Relaxed surfaces of AlNiPt2 (P4/mmm)

Miller indices refer to the conventional cell with roughly a = 3.9 Å, c = 3.5 Å. A slab's termination, or an adsorbate's site, needn't be the most stable one. Unless it was free, the lattice is the bulk crystal's, which may come from another functional.

A (111) slab (5 Al, 5 Ni and 10 Pt atoms, net moment 4.9 μB), relaxed in r2SCAN:
20
Lattice="5.2852 0 0 2.4214 4.6979 0 0 0 22.943" pbc="T T F"
Ni 3.738 2.279 7.099
Al 7.605 4.636 7.088
Pt 6.357 2.273 7.186
Pt 4.932 4.609 7.186
Ni 1.453 0.886 9.326
Pt 4.101 0.896 9.282
Pt 2.676 3.235 9.282
Al 5.317 3.241 9.299
Al 2.864 1.746 11.471
Pt 5.506 1.746 11.471
Pt 4.074 4.095 11.471
Ni 6.717 4.095 11.471
Al 0.411 0.25 13.644
Ni 4.275 2.606 13.617
Pt 3.052 0.257 13.661
Pt 1.626 2.595 13.661
Ni 1.989 1.213 15.844
Pt 4.656 1.219 15.757
Pt 3.217 3.58 15.757
Al 5.83 3.554 15.855

A (212) slab (18 Al, 18 Ni and 36 Pt atoms, net moment 16.8 μB), relaxed in r2SCAN:
72
Lattice="5.2852 0 0 -0.4423 16.4289 0 0 0 25.4446" pbc="T T F"
Ni 1.233 1.261 7.231
Pt 3.805 1.246 7.335
Al 2.323 15.421 7.757
Pt -0.34 15.477 7.82
Al 0.004 7.285 7.875
Pt 2.538 7.301 7.882
Ni 1.386 5.095 8.386
Pt 4.035 5.085 8.42
Pt 1.085 13.268 8.446
Ni 3.758 13.264 8.361
Pt 0.209 2.835 8.946
Al 2.804 2.917 8.894
Al -0.024 11.038 8.969
Pt 2.579 11.026 9.047
Ni 1.396 8.822 9.546
Pt 4.098 8.83 9.511
Pt 1.688 0.588 9.622
Ni 4.328 0.558 9.664
Al 2.88 6.544 10.246
Pt 2.674 14.734 10.244
Al 0.039 14.761 10.245
Pt 0.221 6.519 10.297
Pt 4.108 12.496 10.847
Ni 4.309 4.237 10.857
Pt 1.664 4.258 10.855
Ni 1.458 12.467 10.87
Al 0.453 1.994 11.452
Pt 3.104 2.002 11.464
Pt 0.215 10.211 11.478
Al 2.876 10.198 11.457
Pt 1.657 7.963 12.097
Ni 4.298 7.964 12.096
Ni 1.442 16.163 12.104
Pt 4.076 16.166 12.117
Al 0.442 5.682 12.722
Pt 3.085 5.682 12.722
Pt 0.221 13.896 12.722
Al 2.864 13.896 12.722
Ni 1.872 3.4 13.348
Pt 4.513 3.401 13.348
Pt 1.652 11.627 13.328
Ni 4.285 11.63 13.341
Pt 0.67 1.153 13.966
Al 3.294 1.165 13.988
Al 0.432 9.37 13.993
Pt 3.066 9.362 13.98
Ni 1.861 7.126 14.587
Pt 4.506 7.106 14.59
Pt 1.619 15.296 14.598
Ni 4.27 15.326 14.575
Pt 0.663 4.844 15.148
Al 3.29 4.82 15.199
Al 0.404 13.031 15.2
Pt 3.053 13.058 15.201
Ni 1.842 10.806 15.78
Pt 4.482 10.776 15.823
Pt 2.072 2.534 15.934
Ni 4.774 2.542 15.899
Pt 3.591 0.338 16.398
Al 0.909 0.326 16.475
Pt 0.676 8.529 16.499
Al 3.366 8.447 16.551
Pt 2.135 6.279 17.024
Pt 4.642 14.525 16.999
Ni 4.784 6.269 17.059
Ni 1.97 14.528 17.083
Al 0.881 4.079 17.57
Pt 3.632 4.063 17.562
Pt 0.782 12.315 17.625
Al 3.404 12.371 17.687
Pt 2.364 10.117 18.109
Ni 4.937 10.103 18.214

A (101) slab (8 Al, 8 Ni and 16 Pt atoms, net moment 6.9 μB), relaxed in r2SCAN:
32
Lattice="5.2852 0 0 0 7.7809 0 0 0 24.7533" pbc="T T F"
Pt 4.232 5.836 7.334
Ni 1.477 5.836 7.367
Al 0.001 0.017 8.48
Pt 2.681 0.023 8.457
Al 0.001 3.873 8.48
Pt 2.681 3.867 8.457
Pt 1.19 1.945 9.622
Ni 3.865 1.945 9.665
Ni 3.885 5.836 9.775
Pt 1.256 5.836 9.86
Al 2.447 0.077 11.034
Al 2.447 3.813 11.034
Pt 5.074 0.006 11.081
Pt 5.074 3.885 11.081
Ni 1.042 1.945 12.309
Pt 3.565 5.836 12.337
Pt 3.699 1.945 12.417
Ni 0.937 5.836 12.444
Pt 2.191 3.896 13.673
Al 4.818 3.968 13.719
Al 4.818 7.704 13.719
Pt 2.191 7.775 13.673
Pt 0.723 1.945 14.894
Ni 3.379 1.945 14.978
Pt 0.789 5.836 15.131
Ni 3.399 5.836 15.089
Al 1.978 3.907 16.273
Pt 4.583 3.914 16.296
Al 1.978 7.764 16.273
Pt 4.583 7.758 16.296
Ni 0.503 1.945 17.386
Pt 3.032 1.945 17.42

A (221) slab (16 Al, 16 Ni and 32 Pt atoms, net moment 15.4 μB), relaxed in r2SCAN:
64
Lattice="5.5019 0 0 0 15.3309 0 0 0 24.4908" pbc="T T F"
Pt 1.383 1.07 7.177
Pt 4.119 1.07 7.177
Ni 2.751 6.64 7.831
Al 0 6.603 7.888
Ni 0 14.411 7.918
Al 2.751 14.403 7.949
Pt 1.378 4.559 8.345
Pt 4.124 4.559 8.345
Pt 1.363 12.331 8.509
Pt 4.139 12.331 8.509
Al 2.751 2.412 8.811
Ni 0 2.396 8.87
Al 0 10.128 9.036
Ni 2.751 10.13 9.035
Pt 1.367 7.986 9.499
Pt 4.135 7.986 9.499
Pt 1.377 0.334 9.869
Pt 4.125 0.334 9.869
Al 2.751 5.642 10.234
Ni 0 5.662 10.245
Al 0 13.438 10.401
Ni 2.751 13.431 10.416
Pt 1.375 3.34 10.864
Pt 4.127 3.34 10.864
Pt 1.379 11.221 11
Pt 4.123 11.221 11
Al 2.751 9.03 11.526
Ni 0 9.054 11.525
Al 0 1.363 11.849
Ni 2.751 1.35 11.839
Pt 1.371 6.895 12.107
Pt 4.131 6.895 12.107
Pt 1.371 14.504 12.383
Pt 4.131 14.504 12.383
Al 0 4.705 12.642
Ni 2.751 4.718 12.652
Ni 0 12.345 12.966
Al 2.751 12.37 12.965
Pt 1.379 10.178 13.491
Pt 4.123 10.178 13.491
Pt 1.375 2.728 13.627
Pt 4.127 2.728 13.627
Al 0 7.961 14.089
Ni 2.751 7.968 14.075
Ni 0 0.406 14.246
Al 2.751 0.426 14.257
Pt 1.377 5.735 14.622
Pt 4.125 5.735 14.622
Pt 1.367 13.413 14.992
Pt 4.135 13.413 14.992
Al 0 11.271 15.454
Ni 2.751 11.269 15.455
Ni 0 3.672 15.621
Al 2.751 3.656 15.68
Pt 1.363 9.068 15.982
Pt 4.139 9.068 15.982
Pt 1.378 1.509 16.146
Pt 4.124 1.509 16.146
Al 2.751 6.996 16.542
Ni 0 6.988 16.573
Al 0 14.796 16.602
Ni 2.751 14.759 16.66
Pt 1.383 4.998 17.314
Pt 4.119 4.998 17.314
